Relaxed point defects in Ta5NbC4 (C2/m)

Each is one defect in a periodic cell, named by the atoms that it adds and removes. Nearby atoms may have rearranged, and its site needn't be the most stable one. Unless it was free, the lattice is the bulk crystal's, which may come from another functional.

Cu in place of one Ta atom (C24CuNb6Ta29), relaxed in r2SCAN:
60
Lattice="2.975 0 -12.135 8.306 -4.6665 -6.0646 -16.6121 0 12.1291" pbc="T T T"
C 8.4 -4.664 -15.671
Ta 5.49 -4.664 -13.178
Ta 5.512 -1.579 -13.159
C 2.567 -4.664 -10.644
C 2.574 -1.556 -10.641
Ta 4.711 -4.664 -10.055
Ta 4.748 -1.569 -10.055
C 6.893 -4.664 -9.615
C 0.08 -3.113 -9.613
Nb 2.238 -3.111 -9.089
C 4.39 -3.104 -8.58
Ta -0.254 -4.664 -8.154
Ta 6.553 -3.154 -8.094
Ta -0.241 -1.554 -8.129
C 1.893 -4.664 -7.545
C 1.915 -1.558 -7.54
Ta 4.032 -4.664 -7.095
Ta -2.793 -3.083 -7.095
Ta -5.298 -4.664 -6.047
Ta 1.467 -3.133 -6.046
Cu -0.987 -4.663 -5.29
Ta -1.062 -1.566 -5.008
C 1.115 -4.664 -4.591
C -5.732 -3.106 -4.577
C 1.07 -1.555 -4.578
Ta 3.265 -4.664 -3.97
Ta -3.559 -3.093 -3.99
Ta 3.232 -1.553 -3.969
C -1.428 -3.083 -3.564
C -8.226 -1.549 -3.548
Nb 0.711 -3.128 -3.065
Nb -6.061 -4.664 -3.033
Nb -6.068 -1.55 -3.024
C -3.899 -4.664 -2.531
C 2.897 -3.108 -2.505
C -3.916 -1.557 -2.515
Ta -1.736 -4.664 -2.151
Ta -8.547 -3.108 -2.065
Ta -1.753 -1.508 -2.03
C 0.403 -4.664 -1.496
C -6.391 -3.104 -1.475
C 0.419 -1.557 -1.484
Ta -4.263 -3.115 -1.042
Ta -6.798 -4.664 0.01
Ta -0.015 -3.113 -0.009
Ta -6.84 -1.529 0.019
Ta -2.53 -4.664 1.037
Ta -9.368 -3.094 1.057
Ta -2.529 -1.554 1.05
C -7.236 -3.107 1.487
Ta -5.074 -3.109 2.095
C -9.734 -1.579 2.502
Nb -7.559 -4.664 3.042
Nb -7.595 -1.534 3
C -5.394 -4.664 3.583
C -5.409 -1.553 3.559
C -7.886 -3.105 4.581
Ta -12.569 -1.547 5.022
Ta -8.321 -1.549 6.055
Ta -10.835 -3.108 7.114

Cu in place of one Nb atom (C24CuNb5Ta30), relaxed in r2SCAN:
60
Lattice="2.975 0 -12.135 8.306 -4.6665 -6.0646 -16.6121 0 12.1291" pbc="T T T"
C 8.389 -4.664 -15.698
Ta 5.544 -4.664 -13.172
Ta 9.785 -4.664 -12.167
Ta 7.248 -3.106 -11.078
C 2.59 -1.588 -10.674
C 2.575 -4.664 -10.641
Ta 4.716 -4.664 -10.036
C 6.893 -4.664 -9.605
C 0.088 -3.108 -9.636
Nb 2.235 -3.076 -9.099
C 4.383 -3.108 -8.563
Ta -0.245 -4.664 -8.163
Ta -0.227 -1.531 -8.17
C 1.895 -4.664 -7.558
C 1.881 -1.588 -7.525
Ta 4.008 -4.664 -7.098
Ta -2.778 -3.106 -7.121
Ta 3.978 -1.528 -7.12
Ta -5.315 -4.664 -6.032
Ta 1.46 -3.126 -6.037
Ta -1.073 -4.664 -5.027
Ta -1.058 -1.556 -5.014
C 1.068 -4.664 -4.574
C -5.716 -3.074 -4.609
C 1.073 -1.549 -4.58
Ta 3.218 -4.664 -3.99
Ta -3.607 -3.13 -3.964
Ta 3.234 -1.554 -4.002
C -8.218 -1.554 -3.571
C -1.419 -3.105 -3.545
Nb 0.748 -3.11 -3.032
Nb -6.071 -1.585 -3.035
C -3.919 -4.664 -2.501
C 2.914 -3.105 -2.519
C -3.923 -1.554 -2.498
Ta -1.722 -4.664 -2.074
Ta -8.533 -3.131 -2.106
Ta -1.739 -1.553 -2.062
C 0.427 -4.664 -1.49
C -6.425 -3.074 -1.461
C 0.422 -1.549 -1.484
Ta -4.328 -3.134 -1.055
Ta -11.084 -1.556 -1.056
Ta 0.036 -3.126 -0.027
Ta -6.846 -1.536 0.027
Ta -2.512 -4.664 1.034
Ta -2.483 -1.528 1.055
C -7.233 -3.113 1.485
Ta -5.072 -3.108 2.063
Ta -11.914 -1.532 2.101
C -9.725 -1.557 2.52
Nb -7.558 -4.664 3.032
Nb -7.558 -1.552 3.032
Cu -14.373 0 3.02
C -5.397 -4.664 3.541
C -5.392 -1.557 3.545
Ta -10.045 -3.108 4.002
C -7.884 -3.113 4.58
Ta -8.27 -1.536 6.038
Ta -10.789 -3.134 7.12

Cu in place of one C atom (C23CuNb6Ta30), relaxed in r2SCAN:
60
Lattice="2.975 0 -12.135 8.306 -4.6665 -6.0646 -16.6121 0 12.1291" pbc="T T T"
Ta 2.985 -3.12 -12.121
C 2.57 -1.561 -10.652
Ta 4.695 -1.572 -10.019
C 0.084 -3.118 -9.613
C 0.096 0 -9.621
Nb 2.241 -3.118 -9.107
C 4.39 -3.123 -8.561
Ta 6.548 -3.123 -8.124
Ta -0.263 -1.559 -8.145
C 1.915 -1.517 -7.593
Ta -2.773 -3.098 -7.122
Ta -2.804 0 -7.12
Ta 1.572 -2.958 -6.162
Ta -5.321 -1.546 -6.057
Ta -1.04 -1.557 -5.021
C -5.736 -3.105 -4.588
C 1.084 -1.553 -4.579
C -5.732 0 -4.576
Ta -3.611 -3.094 -3.954
Ta 3.245 -1.554 -3.996
Ta -3.574 0 -3.988
C -1.434 -3.096 -3.538
C -8.222 -1.549 -3.549
C -1.405 0 -3.543
Nb 0.73 -3.035 -2.95
Nb -6.065 -1.548 -3.043
C 2.91 -3.119 -2.534
C -3.916 -1.544 -2.496
Ta -8.569 -3.107 -2.08
Ta -1.758 -1.544 -2.06
Ta -8.542 0 -2.065
C -6.391 -3.149 -1.529
C 0.412 -1.544 -1.473
C -6.405 0 -1.481
Ta -11.079 -1.569 -1.058
Ta -4.241 -3.121 -1.025
Ta -4.28 0 -1.033
Ta -6.734 -1.709 -0.097
Ta -13.594 0 -0.002
Ta -9.346 -3.109 1.043
Ta -2.52 -1.559 1.039
Ta -9.753 0 1.019
Cu -7.424 0 1.32
C -7.222 -3.114 1.485
Ta -5.061 -3.113 2.068
Ta -4.981 0 2.097
C -9.74 -1.571 2.526
Nb -14.378 0 3.027
Nb -7.577 -1.631 3.114
C -5.396 -1.547 3.53
C -12.232 0 3.561
Ta -10.044 0 4
C -7.894 -3.122 4.591
C -7.901 0 4.58
Ta -12.547 -1.546 5.04
Ta -15.11 0 6.064
Ta -10.826 -3.108 7.104
Ta -10.839 0 7.104
Nb -15.858 0 9.075
C -13.702 0 9.604

Si in place of one Ta atom (C24Nb6SiTa29), relaxed in r2SCAN:
60
Lattice="2.975 0 -12.135 8.306 -4.6665 -6.0646 -16.6121 0 12.1291" pbc="T T T"
Ta 3.025 -3.104 -12.111
C 2.588 -1.555 -10.632
C 0.08 -3.095 -9.664
C 0.068 0 -9.637
Nb 2.239 -3.106 -9.1
Nb 2.233 0 -9.102
C 4.382 -3.103 -8.555
Ta -0.254 -1.556 -8.175
Ta 6.549 -3.163 -8.051
C 1.883 -1.558 -7.543
Ta -2.754 -3.116 -7.107
Ta 3.997 -1.552 -7.092
Ta -2.779 0 -7.125
Ta 1.414 -3.131 -6.067
Ta 1.442 0 -6.067
Ta -5.281 -1.562 -6.047
Ta -1.088 -1.609 -4.972
C -5.718 -3.111 -4.568
C 1.047 -1.564 -4.573
C -5.72 0 -4.574
Ta 3.215 -1.567 -4.009
Ta -3.584 0 -3.953
Ta -3.545 -3.109 -3.938
C -8.226 -1.572 -3.599
C -1.418 0 -3.518
C -1.429 -3.069 -3.442
Nb 0.708 -3.112 -3.01
Nb -6.067 -1.56 -3.036
Nb 0.729 0 -3.024
C 2.894 -3.11 -2.527
C -3.924 -1.563 -2.49
Ta -8.55 0 -2.184
Ta -8.56 -3.111 -2.111
Ta -1.757 -1.503 -1.986
C -6.423 -3.108 -1.478
C 0.435 -1.547 -1.467
C -6.413 0 -1.501
Ta -4.309 -3.115 -1.027
Ta -11.06 -1.551 -1.042
Ta -4.314 0 -1.017
Ta -6.892 -1.536 -0.003
Ta -13.556 0 0.037
Si -9.182 0 0.392
Ta -2.515 -1.55 1.025
Ta -9.394 -3.058 1.092
C -7.259 -3.103 1.491
C -7.364 0 1.459
Ta -5.091 -3.1 2.056
Ta -11.851 -1.557 2.126
Ta -5.073 0 2.052
C -9.735 -1.598 2.623
Nb -7.598 -1.554 3.055
C -5.412 -1.557 3.538
C -12.215 0 3.578
Ta -10.041 0 3.995
C -7.871 -3.119 4.598
C -7.883 0 4.599
Ta -10.821 -3.117 7.09
Ta -10.815 0 7.08
C -13.716 0 9.57

Si in place of one Nb atom (C24Nb5SiTa30), relaxed in r2SCAN:
60
Lattice="2.975 0 -12.135 8.306 -4.6665 -6.0646 -16.6121 0 12.1291" pbc="T T T"
C 8.494 -4.664 -15.638
Ta 5.503 -4.664 -13.169
C 2.564 -4.664 -10.662
C 2.545 -1.468 -10.559
Ta 4.721 -4.664 -10.061
Ta 4.712 -1.557 -10.066
C 6.898 -4.664 -9.624
C 0.084 -3.106 -9.613
Nb 2.235 -3.119 -9.1
C 4.387 -3.106 -8.586
Ta -0.25 -4.664 -8.138
Ta -0.241 -1.557 -8.134
C 1.926 -1.468 -7.641
C 1.907 -4.664 -7.537
Ta 4.035 -4.664 -7.106
Ta -2.793 -3.104 -7.108
Ta 8.302 -4.664 -6.075
Ta 1.51 -3.096 -6.07
Ta -1.032 -4.664 -5.031
Ta 5.771 -3.111 -5.02
Ta -1.043 -1.558 -5.027
C 1.101 -4.664 -4.589
C 1.089 -1.557 -4.587
C -5.761 -3.194 -4.494
Ta 3.258 -4.664 -3.973
Ta -3.594 -3.105 -4.001
Ta 3.241 -1.553 -3.978
C -1.409 -3.112 -3.557
C -8.222 -1.556 -3.549
Si -6.071 -4.664 -3.036
Nb 0.748 -3.11 -3.032
Nb -6.071 -1.543 -3.035
C -4.024 -4.664 -2.561
C 2.905 -3.113 -2.508
C -3.919 -1.556 -2.521
Ta -1.762 -4.664 -2.091
Ta -8.547 -3.105 -2.069
Ta -1.745 -1.553 -2.086
C -6.381 -3.194 -1.576
C 0.395 -4.664 -1.476
C 0.407 -1.557 -1.478
Ta -4.275 -3.11 -1.045
Ta -11.099 -1.558 -1.043
Ta -6.806 -4.664 0.011
Ta -0.013 -3.097 0.005
Ta -6.796 -1.565 -0.005
Ta -2.54 -4.664 1.041
Ta -9.349 -3.104 1.037
Ta -2.535 -1.551 1.045
C -7.217 -3.105 1.478
Ta -5.065 -3.109 2.086
C -9.715 -1.549 2.508
Nb -7.558 -4.664 3.032
Nb -7.558 -1.552 3.032
C -5.402 -4.664 3.56
C -5.401 -1.549 3.557
Ta -10.051 -3.109 3.979
C -7.899 -3.105 4.587
Ta -12.581 -1.551 5.02
Ta -8.319 -1.565 6.069

Si in place of one C atom (C23Nb6SiTa30), relaxed in r2SCAN:
60
Lattice="2.975 0 -12.135 8.306 -4.6665 -6.0646 -16.6121 0 12.1291" pbc="T T T"
Ta 2.991 -3.099 -12.137
Ta 7.254 -3.12 -11.094
C 2.57 -1.562 -10.653
Ta 4.746 -1.623 -10.099
C 0.073 -3.118 -9.637
C 0.063 0 -9.63
Nb 2.217 -3.116 -9.121
Nb 2.153 0 -9.116
C 4.386 -3.15 -8.611
Ta -0.271 -1.566 -8.164
C 1.851 -1.576 -7.555
Ta -2.788 -3.113 -7.112
Ta -2.76 0 -7.12
Ta 3.932 -1.835 -6.979
Ta 1.44 -3.121 -6.072
Ta -5.315 -1.567 -6.072
Ta 1.471 0 -6.068
Ta -1.052 -1.547 -5.03
C -5.736 -3.105 -4.589
C 1.071 -1.55 -4.587
C -5.752 0 -4.599
Ta -3.56 -3.044 -4.034
Ta 3.229 -1.555 -3.99
Ta -3.587 0 -4.008
C -1.381 -3.092 -3.556
C -8.233 -1.549 -3.573
C -1.407 0 -3.549
Nb 0.772 -3.092 -3.05
Nb -6.089 -1.551 -3.056
Nb 0.744 0 -3.033
C 2.905 -3.11 -2.524
C -3.92 -1.517 -2.547
Ta -8.577 -3.101 -2.099
Ta -1.738 -1.543 -2.08
Ta -8.575 0 -2.103
C -6.455 -3.09 -1.491
C 0.422 -1.548 -1.492
C -6.447 0 -1.505
Ta -11.094 -1.554 -1.047
Ta -4.334 0 -1.021
Ta -4.374 -2.832 -0.915
Ta -6.866 -1.546 -0.008
Ta -13.627 0 0.002
Ta -2.53 -1.56 1.039
Ta -9.353 0 1.033
C -7.235 -3.116 1.477
C -7.225 0 1.487
Ta -5.077 -3.112 2.075
Ta -5.074 0 2.058
C -9.687 -1.574 2.509
Nb -7.534 -1.575 3.014
C -5.401 -1.556 3.541
Si -12.177 0 3.791
Ta -10.044 -3.124 3.984
Ta -9.84 0 3.968
C -7.884 -3.119 4.572
C -7.813 0 4.585
Ta -10.836 -3.106 7.104
Ta -10.839 0 7.079
C -13.717 0 9.609

Sc in place of one Ta atom (C24Nb6ScTa29), relaxed in r2SCAN:
60
Lattice="2.975 0 -12.135 8.306 -4.6665 -6.0646 -16.6121 0 12.1291" pbc="T T T"
C 8.38 -4.664 -15.702
Nb 10.528 -4.664 -15.178
Ta 5.55 -4.664 -13.18
Ta 9.785 -4.664 -12.138
Ta 3.036 -3.107 -12.117
Ta 7.262 -3.121 -11.106
C 2.561 -4.664 -10.651
C 2.567 -1.551 -10.65
Ta 4.723 -4.664 -10.044
C 6.899 -4.664 -9.619
C 0.079 -3.106 -9.622
Nb 2.239 -3.109 -9.104
C 4.393 -3.106 -8.568
Ta -0.253 -1.553 -8.163
Ta -0.255 -4.664 -8.15
C 1.897 -4.664 -7.554
C 1.888 -1.556 -7.556
Ta 4.018 -4.664 -7.101
Ta -2.779 -3.108 -7.112
Ta 4 -1.546 -7.1
Ta -5.306 -4.664 -6.063
Ta 1.475 -3.111 -6.067
Ta -5.27 -1.555 -6.053
Ta -1.064 -4.664 -5.005
Ta -1.044 -1.541 -5.041
C 1.072 -4.664 -4.58
C -5.739 -3.111 -4.586
C 1.077 -1.551 -4.582
Ta 3.232 -4.664 -3.994
Ta -3.573 -3.111 -3.98
Ta 3.228 -1.555 -3.986
C -1.405 -3.08 -3.559
C -8.227 -1.556 -3.557
Nb 0.739 -3.113 -3.027
Nb -6.067 -1.553 -3.039
C -3.94 -4.664 -2.508
C 2.905 -3.109 -2.521
C -3.913 -1.556 -2.504
Ta -8.559 -3.109 -2.099
Ta -1.733 -1.547 -2.092
Sc -1.747 -4.664 -2.002
C 0.46 -4.664 -1.47
C -6.418 -3.106 -1.492
C 0.418 -1.551 -1.483
Ta -4.306 -3.116 -1.035
Ta -11.085 -1.554 -1.047
Ta -6.831 -1.551 -0.003
Ta -2.533 -1.558 1.026
Ta -2.547 -4.664 1.068
C -7.23 -3.111 1.482
Ta -5.078 -3.107 2.078
Ta -11.879 -1.551 2.084
C -9.712 -1.581 2.505
Nb -7.555 -4.664 3.033
Nb -7.567 -1.549 3.038
C -5.402 -4.664 3.548
C -5.401 -1.553 3.543
Ta -10.039 -3.115 3.972
C -7.888 -3.111 4.581
Ta -10.839 -3.104 7.091

Sc in place of one Nb atom (C24Nb5ScTa30), relaxed in r2SCAN:
60
Lattice="2.975 0 -12.135 8.306 -4.6665 -6.0646 -16.6121 0 12.1291" pbc="T T T"
Ta 7.253 -3.11 -11.089
C 2.571 -1.573 -10.664
Ta 4.719 -1.556 -10.054
C 0.076 -3.113 -9.624
C 0.061 0 -9.624
Nb 2.231 -3.101 -9.101
Sc 2.231 0 -9.101
C 4.387 -3.113 -8.579
Ta -0.257 -1.556 -8.148
C 1.892 -1.573 -7.539
Ta -2.791 -3.11 -7.114
Ta -2.785 0 -7.109
Ta 1.479 -3.119 -6.052
Ta 1.486 0 -6.072
Ta 5.776 -3.113 -5.024
Ta -1.053 -1.557 -5.024
C -5.735 -3.094 -4.599
C 1.074 -1.554 -4.58
C -5.738 0 -4.584
Ta -3.587 -3.11 -3.99
Ta 3.229 -1.555 -3.988
Ta -3.587 0 -3.987
C -1.412 -3.111 -3.552
C -8.23 -1.554 -3.559
C -1.412 0 -3.552
Nb 0.744 -3.112 -3.034
Nb -6.075 -1.565 -3.037
Nb 0.744 0 -3.034
C 2.899 -3.111 -2.516
C -3.92 -1.554 -2.514
Ta -8.563 -3.11 -2.084
Ta -1.742 -1.555 -2.079
Ta -8.562 0 -2.087
C -6.414 -3.094 -1.474
C 0.413 -1.554 -1.487
C -6.411 0 -1.489
Ta -4.288 -3.113 -1.044
Ta -11.097 -1.557 -1.049
Ta -4.289 0 -1.04
Ta 0.008 -3.119 -0.015
Ta -6.827 -1.547 0.012
Ta -13.636 0 -0.002
Ta -2.53 -1.554 1.041
Ta -9.365 0 1.036
C -7.232 -3.112 1.484
C -7.24 0 1.488
Ta -5.077 -3.112 2.076
Ta -5.084 0 2.08
C -9.718 -1.556 2.513
Nb -7.562 -1.554 3.031
C -5.407 -1.556 3.549
C -12.211 0 3.551
Ta -10.048 -3.112 3.985
Ta -10.04 0 3.982
C -7.893 -3.112 4.577
C -7.885 0 4.574
Ta -12.594 -1.554 5.021
Ta -8.298 -1.547 6.049
Ta -10.835 0 7.101
C -13.713 0 9.614

Sc in place of one C atom (C23Nb6ScTa30), relaxed in r2SCAN:
60
Lattice="2.975 0 -12.135 8.306 -4.6665 -6.0646 -16.6121 0 12.1291" pbc="T T T"
C 8.404 -4.664 -15.66
Ta 5.516 -4.664 -13.162
Ta 5.482 -1.618 -13.234
C 2.579 -4.664 -10.624
C 2.558 -1.557 -10.637
Ta 4.751 -4.664 -10.075
Ta 4.631 -1.619 -9.988
C 6.938 -4.664 -9.669
C 0.114 -3.115 -9.568
Nb 2.258 -3.136 -9.062
C 4.422 -3.15 -8.536
Ta -0.209 -4.664 -8.068
Ta -0.231 -1.552 -8.118
C 1.946 -1.528 -7.563
C 1.931 -4.664 -7.49
Ta -2.824 -3.044 -7.17
Ta 4.135 -4.664 -7.097
Ta -5.247 -4.664 -6.061
Ta 1.85 -3.001 -6.063
Ta -2.137 -4.664 -5.178
Sc 0.028 -4.664 -4.994
Ta -0.989 -1.601 -5.048
C -5.748 -3.105 -4.572
C 1.139 -1.574 -4.59
Ta 3.31 -4.664 -3.982
Ta -3.675 -3.042 -3.924
C -1.371 -3.156 -3.644
C -8.192 -1.547 -3.503
Nb -6.067 -4.664 -3.003
Nb -6.048 -1.526 -2.997
Nb 0.805 -3.037 -2.931
C -3.914 -4.664 -2.487
C 2.959 -3.138 -2.535
C -3.884 -1.512 -2.471
Ta -1.69 -4.664 -2.134
Ta -8.537 -3.11 -2.053
Ta -1.721 -1.544 -2.093
C 0.432 -4.664 -1.476
C -6.361 -3.134 -1.499
C 0.398 -1.541 -1.48
Ta -4.207 -3.124 -1.009
Ta -6.745 -4.664 0.02
Ta -0.029 -3.139 0.003
Ta -6.457 -1.661 0.001
Ta -9.295 -3.061 1.017
Ta -2.53 -4.664 1.085
Ta -2.508 -1.556 1.058
C -7.167 -3.088 1.475
Ta -5.009 -3.127 2.103
C -9.677 -1.506 2.42
Nb -7.53 -4.664 2.986
Nb -7.501 -1.625 3.133
C -5.347 -1.524 3.529
C -5.382 -4.664 3.564
Ta -10.026 -3.118 3.972
C -7.908 -3.121 4.584
Ta -12.512 -1.538 5.055
Ta -8.335 -1.523 6.068
Ta -10.814 -3.106 7.123
Ta -13.315 -1.535 8.168

Cr in place of one Ta atom (C24CrNb6Ta29, net moment 2.2 μB), relaxed in r2SCAN:
60
Lattice="2.975 0 -12.135 8.306 -4.6665 -6.0646 -16.6121 0 12.1291" pbc="T T T"
Ta 5.487 -1.558 -13.171
Ta 7.259 -3.117 -11.088
C 2.573 -1.527 -10.677
Ta 4.709 -1.553 -10.066
C 0.08 -3.113 -9.622
C 0.084 0 -9.628
Nb 2.23 -3.114 -9.085
Nb 2.234 0 -9.121
C 4.389 -3.108 -8.585
Ta -0.258 -1.553 -8.154
C 1.897 -1.555 -7.558
Ta -2.819 -3.109 -7.106
Ta -2.804 0 -7.11
Ta 1.487 -3.116 -6.067
Ta 1.487 0 -6.067
Ta -1.047 -1.549 -5.024
C -5.733 -3.139 -4.613
C 1.078 -1.555 -4.577
C -5.737 0 -4.584
Ta -3.597 -3.114 -4.002
Ta 3.233 -1.553 -3.981
Ta -3.589 0 -3.989
C -1.414 -3.108 -3.55
C -8.226 -1.554 -3.558
C -1.407 0 -3.546
Nb 0.745 -3.114 -3.05
Nb -6.076 -1.553 -3.02
C 2.895 -3.113 -2.513
C -3.917 -1.558 -2.52
Ta -8.564 -3.113 -2.09
Ta -1.734 -1.553 -2.069
Ta -8.567 0 -2.086
C -6.409 -3.111 -1.493
C 0.402 -1.527 -1.458
C -6.405 0 -1.498
Ta -4.284 -3.117 -1.046
Ta -4.264 0 -1.04
Ta 0 -3.09 0
Ta -6.819 -1.55 -0.003
Cr 0 0 0
Ta -2.512 -1.558 1.036
Ta -9.373 0 1.034
C -7.228 -3.111 1.487
C -7.232 0 1.492
Ta -5.073 -3.113 2.084
Ta -5.07 0 2.08
C -9.72 -1.558 2.514
Nb -7.561 -1.553 3.015
C -12.23 0 3.54
C -5.411 -1.554 3.552
Ta -10.04 -3.114 3.996
Ta -10.048 0 3.983
C -7.904 -3.139 4.607
C -7.9 0 4.578
Ta -12.591 -1.549 5.018
Ta -8.306 -1.576 6.065
Ta -10.818 -3.109 7.1
Ta -10.833 0 7.104
Nb -15.871 0 9.115
C -13.721 0 9.622

Cr in place of one Nb atom (C24CrNb5Ta30, net moment 1.7 μB), relaxed in r2SCAN:
60
Lattice="2.975 0 -12.135 8.306 -4.6665 -6.0646 -16.6121 0 12.1291" pbc="T T T"
Ta 2.983 -3.109 -12.139
Ta 7.253 -3.109 -11.088
C 2.564 -1.527 -10.617
Ta 4.703 -1.545 -10.045
C 0.083 -3.108 -9.628
C 0.134 0 -9.606
Nb 2.231 -3.094 -9.101
Cr 2.231 0 -9.101
C 4.38 -3.108 -8.575
Ta -0.24 -1.545 -8.158
C 1.899 -1.527 -7.585
Ta -2.79 -3.109 -7.115
Ta -2.788 0 -7.109
Ta 1.48 -3.109 -6.063
Ta -5.323 -1.557 -6.075
Ta 1.483 0 -6.077
Ta 5.794 -3.127 -5.014
Ta -1.053 -1.557 -5.023
C -5.742 -3.14 -4.553
C 1.077 -1.556 -4.586
C -5.74 0 -4.581
Ta -3.603 -3.121 -3.98
Ta 3.236 -1.558 -3.992
Ta -3.592 0 -3.978
C -8.223 -1.559 -3.563
C -1.417 -3.113 -3.55
C -1.413 0 -3.549
Nb 0.744 -3.115 -3.034
Nb -6.075 -1.572 -3.037
Nb 0.744 0 -3.034
C 2.905 -3.113 -2.518
C -3.926 -1.559 -2.51
Ta -8.546 -3.121 -2.093
Ta -1.748 -1.558 -2.076
Ta -8.558 0 -2.095
C -6.408 -3.14 -1.52
C 0.41 -1.556 -1.482
C -6.409 0 -1.492
Ta -4.307 -3.127 -1.053
Ta -11.096 -1.557 -1.05
Ta -4.288 0 -1.038
Ta -6.826 -1.557 0.001
Ta -13.633 0 0.004
Ta -9.361 0 1.036
Ta -2.512 -1.539 1.05
C -7.229 -3.111 1.479
C -7.222 0 1.478
Ta -5.07 -3.108 2.073
Ta -5.068 0 2.071
C -9.723 -1.553 2.515
Nb -7.562 -1.552 3.031
C -5.401 -1.553 3.547
C -12.284 0 3.533
Ta -10.054 -3.108 3.989
Ta -10.057 0 3.99
C -7.896 -3.111 4.583
C -7.903 0 4.584
Ta -12.613 -1.539 5.012
Ta -10.836 0 7.1
C -13.712 0 9.611

Cr in place of one C atom (C23CrNb6Ta30), relaxed in r2SCAN:
60
Lattice="2.975 0 -12.135 8.306 -4.6665 -6.0646 -16.6121 0 12.1291" pbc="T T T"
Ta 8.038 -3.128 -14.198
Ta 5.465 -1.581 -13.162
C 2.542 -1.573 -10.661
Ta 4.689 -1.576 -10.055
C 0.069 0 -9.617
C 0.082 -3.121 -9.547
Nb 2.238 -3.105 -9.081
Nb 2.24 0 -9.137
C 4.393 -3.118 -8.572
Ta 6.55 -3.123 -8.146
Ta -0.268 -1.538 -8.133
C 1.937 -1.468 -7.648
Ta -2.841 -3.086 -7.097
Ta -2.835 0 -7.125
Ta 1.7 -2.769 -6.108
Ta 5.754 -3.1 -5.011
Ta -1.025 -1.556 -5.039
C -5.764 -3.094 -4.596
C -5.745 0 -4.56
C 1.099 -1.497 -4.538
Ta -3.617 -3.091 -3.991
Ta -3.582 0 -4.002
C -1.407 0 -3.571
C -1.437 -3.086 -3.55
C -8.224 -1.545 -3.483
Nb 0.731 -3.126 -3.073
Nb -6.068 -1.562 -3.016
Nb 0.739 0 -3.02
C 2.896 -3.105 -2.514
C -3.913 -1.548 -2.507
Ta -1.756 -1.543 -2.082
Ta -8.531 0 -1.909
C -6.369 -3.199 -1.584
C 0.386 -1.583 -1.494
C -6.422 0 -1.28
Ta -4.189 -3.135 -1.028
Ta -4.287 0 -1.038
Ta -0.033 -3.131 0.006
Ta -6.606 -1.897 -0.044
Ta -0.026 0 0.006
Cr -7.291 0 0.816
Ta -9.331 -3.11 1.026
Ta -2.552 -1.566 1.054
Ta -9.669 0 1.075
C -7.207 -3.17 1.526
Ta -5.061 0 2.09
Ta -5.041 -3.154 2.151
C -9.743 -1.581 2.515
Nb -7.575 -1.541 2.992
C -12.227 0 3.515
C -5.41 -1.561 3.551
Ta -10.054 0 4.004
C -7.92 -3.083 4.571
C -7.924 0 4.558
Ta -12.495 -1.532 5.036
Ta -8.339 -1.536 6.071
Ta -15.079 0 6.059
Ta -10.855 0 7.165
Ta -13.347 -1.513 8.216
C -13.711 0 9.691

La in place of one Ta atom (C24LaNb6Ta29), relaxed in r2SCAN:
60
Lattice="2.975 0 -12.135 8.306 -4.6665 -6.0646 -16.6121 0 12.1291" pbc="T T T"
C 8.412 -4.664 -15.654
Ta 5.464 -4.664 -13.161
Ta 5.419 -1.671 -13.219
Ta 7.246 -3.161 -11.066
C 2.573 -4.664 -10.638
C 2.572 -1.556 -10.641
Ta 4.71 -4.664 -10.046
Ta 4.707 -1.599 -10.013
C 6.899 -4.664 -9.575
C 0.092 -3.085 -9.643
Nb 2.246 -3.106 -9.09
C 4.386 -3.116 -8.555
Ta -0.199 -4.664 -8.269
Ta 6.553 -3.142 -8.091
Ta -0.256 -1.573 -8.123
C 1.902 -4.664 -7.559
C 1.901 -1.547 -7.554
Ta -2.887 -2.991 -7.155
Ta 4.045 -4.664 -7.095
Ta 1.593 -3.096 -6.059
Ta -5.261 -4.664 -6.032
La -1.169 -4.664 -5.367
Ta 5.784 -3.123 -5.015
Ta -1.061 -1.501 -5.001
C 1.187 -4.664 -4.584
C -5.734 -3.106 -4.576
C 1.074 -1.557 -4.589
Ta 3.287 -4.664 -3.959
Ta -3.599 -3.063 -3.948
C -8.214 -1.577 -3.578
C -1.437 -3.036 -3.509
Nb 0.736 -3.118 -3.071
Nb -6.07 -4.664 -3.013
Nb -6.06 -1.556 -3.025
C -3.913 -4.664 -2.517
C 2.907 -3.127 -2.538
C -3.92 -1.546 -2.49
Ta -1.749 -4.664 -2.104
Ta -8.562 -3.089 -2.059
Ta -1.753 -1.519 -2.026
C 0.385 -4.664 -1.501
C -6.405 -3.115 -1.49
C 0.376 -1.557 -1.491
Ta -4.27 -3.116 -1.018
Ta -6.782 -4.664 0.016
Ta -0.016 -3.122 0.001
Ta -6.713 -1.566 0.005
Ta -2.516 -4.664 1.024
Ta -2.522 -1.539 1.05
C -7.232 -3.105 1.476
Ta -5.057 -3.125 2.079
C -9.743 -1.626 2.555
Nb -7.534 -4.664 3.033
Nb -7.571 -1.544 2.994
C -5.399 -1.535 3.527
C -5.378 -4.664 3.647
C -7.93 -3.104 4.573
Ta -12.576 -1.546 5.046
Ta -8.322 -1.54 6.065
Ta -13.363 -1.536 8.143
